Relaxed structures: In0.9375Ga0.0625As/In0.3125Al0.6875As0.375Sb0.625 on InP(001)

Each layer is strained to the substrate's lattice, and an alloy is one quasirandom cell.

A superlattice of the two layers (Al18As35GaIn29Sb13), relaxed in r2SCAN:
96
Lattice="8.3226 0 0 0 8.3226 0 0 0 37.6294" pbc="T T T"
In 4.149 0.046 0.62
In 4.15 4.119 0.625
In 0.035 0.106 0.693
In 0.036 4.054 0.7
As 6.232 0.043 2.222
As 6.232 4.118 2.226
As 2.112 0.04 2.275
As 2.113 4.121 2.279
In 2.088 6.243 3.816
In 6.248 6.243 3.774
In 2.108 2.08 3.921
In 6.227 2.08 3.865
As 4.18 6.242 5.393
As 8.316 6.242 5.389
As 4.194 2.08 5.501
As 8.302 2.081 5.462
In 4.191 4.199 7.036
In 8.299 4.19 7.023
In 4.191 8.284 7.036
In 8.299 8.294 7.022
As 2.08 4.165 8.577
As 2.081 8.318 8.576
As 6.248 4.264 8.672
As 6.248 8.219 8.671
In 6.244 2.08 10.15
In 2.082 2.08 10.161
In 2.081 6.242 10.161
Ga 6.243 6.242 10.154
As 4.266 6.244 11.639
As 8.219 6.243 11.633
As 4.17 2.079 11.741
As 8.316 2.079 11.739
In 4.197 4.19 13.284
In 8.287 4.194 13.276
In 4.196 8.294 13.291
In 8.287 8.289 13.28
As 2.076 4.195 14.819
As 2.074 8.289 14.829
As 6.247 4.186 14.92
As 6.248 8.298 14.927
In 2.057 2.086 16.37
In 6.257 2.084 16.477
In 2.077 6.237 16.451
In 6.244 6.238 16.558
As 4.115 2.083 17.997
As 0.038 2.091 18.061
As 0.051 6.233 18.129
As 4.109 6.238 18.113
Al 0.1 0.025 19.436
Al 4.061 0.047 19.396
Al 4.06 4.112 19.409
Al 0.095 4.137 19.476
Sb 6.224 0.034 20.917
As 2.098 0.119 20.876
As 2.11 4.041 20.91
Sb 6.203 4.131 20.961
Al 2.102 2.062 22.429
In 2.155 6.257 22.358
Al 6.11 6.264 22.485
Al 6.228 2.061 22.593
As 4.133 1.994 23.938
As 0.037 2.068 23.851
Sb 8.234 6.238 23.979
As 4.216 6.341 24.006
Al 4.182 0.017 25.454
In 4.186 4.157 25.484
In 8.294 0.127 25.617
In 8.288 4.019 25.603
Sb 2.212 8.28 27.189
Sb 6.098 0.052 27.31
Sb 2.112 4.21 27.291
Sb 6.194 4.108 27.416
Al 2.1 6.276 28.871
Al 6.23 6.27 28.92
In 2.188 2.053 28.985
Al 6.09 2.051 29.044
Sb 4.136 6.247 30.545
Sb 0.036 6.266 30.516
As 4.221 2.071 30.622
Sb 8.243 2.058 30.574
Al 4.099 0.107 32.079
Al 4.098 4.05 32.063
Al 0.083 4.162 32.142
Al 0.085 8.322 32.186
As 2.116 4.027 33.536
As 2.125 0.133 33.559
Sb 6.215 0.014 33.677
Sb 6.221 4.146 33.656
In 2.193 6.235 34.995
Al 2.092 2.085 35.106
Al 6.106 6.236 35.239
Al 6.261 2.085 35.305
As 0.066 2.083 36.583
As 4.126 2.086 36.572
As 4.181 6.24 36.709
Sb 8.295 6.238 36.658
